Relaxed crystal structures

ScHf6N8 (Fm-3m), relaxed in r2SCAN:
{"group": "Fm-3m", "cell": {"a": 8.966}, "sites": [["Sc", "4a", 0, 0, 0], ["Hf", "24d", 0, 0.25, 0.25], ["N", "8c", 0.25, 0.25, 0.25], ["N", "24e", 0.2424, 0, 0]]}

ScHf2N3 (P-3m1), relaxed in r2SCAN:
{"group": "P-3m1", "cell": {"a": 3.191, "c": 7.817}, "sites": [["Sc", "1a", 0, 0, 0], ["Hf", "2d", "1/3", "2/3", 0.332], ["N", "1b", 0, 0, 0.5], ["N", "2d", "1/3", "2/3", 0.8308]]}

NaHf4N5 (Immm), relaxed in r2SCAN:
{"group": "Immm", "cell": {"a": 3.204, "b": 4.491, "c": 16.229}, "sites": [["Na", "2a", 0, 0, 0], ["Hf", "4i", 0, 0, 0.1994], ["Hf", "4i", 0, 0, 0.405], ["N", "2d", 0.5, 0, 0.5], ["N", "4j", 0.5, 0, 0.1115], ["N", "4j", 0.5, 0, 0.3019]]}

Hf4BN2 (Cmcm), relaxed in r2SCAN:
{"group": "Cmcm", "cell": {"a": 3.274, "b": 10.557, "c": 10.998}, "sites": [["Hf", "4a", 0, 0, 0], ["Hf", "4c", 0, 0.4441, 0.25], ["Hf", "8f", 0, 0.2718, 0.6164], ["B", "4c", 0, 0.1083, 0.25], ["N", "8f", 0, 0.365, 0.0635]]}

Hf4BN2 (C2/m), relaxed in r2SCAN:
{"group": "C2/m", "cell": {"a": 10.923, "b": 3.283, "c": 5.56, "beta": 99.72}, "sites": [["Hf", "4i", 0.1275, 0, 0.3825], ["Hf", "4i", 0.3666, 0, 0.1264], ["B", "2d", 0, 0.5, 0.5], ["N", "4i", 0.7537, 0, 0.2511]]}

NaHf4N5 (I4/m), relaxed in r2SCAN:
{"group": "I4/m", "cell": {"a": 7.161, "c": 4.509}, "sites": [["Na", "2a", 0, 0, 0], ["Hf", "8h", 0.204, 0.3958, 0], ["N", "2b", 0, 0, 0.5], ["N", "8h", 0.3118, 0.1025, 0]]}
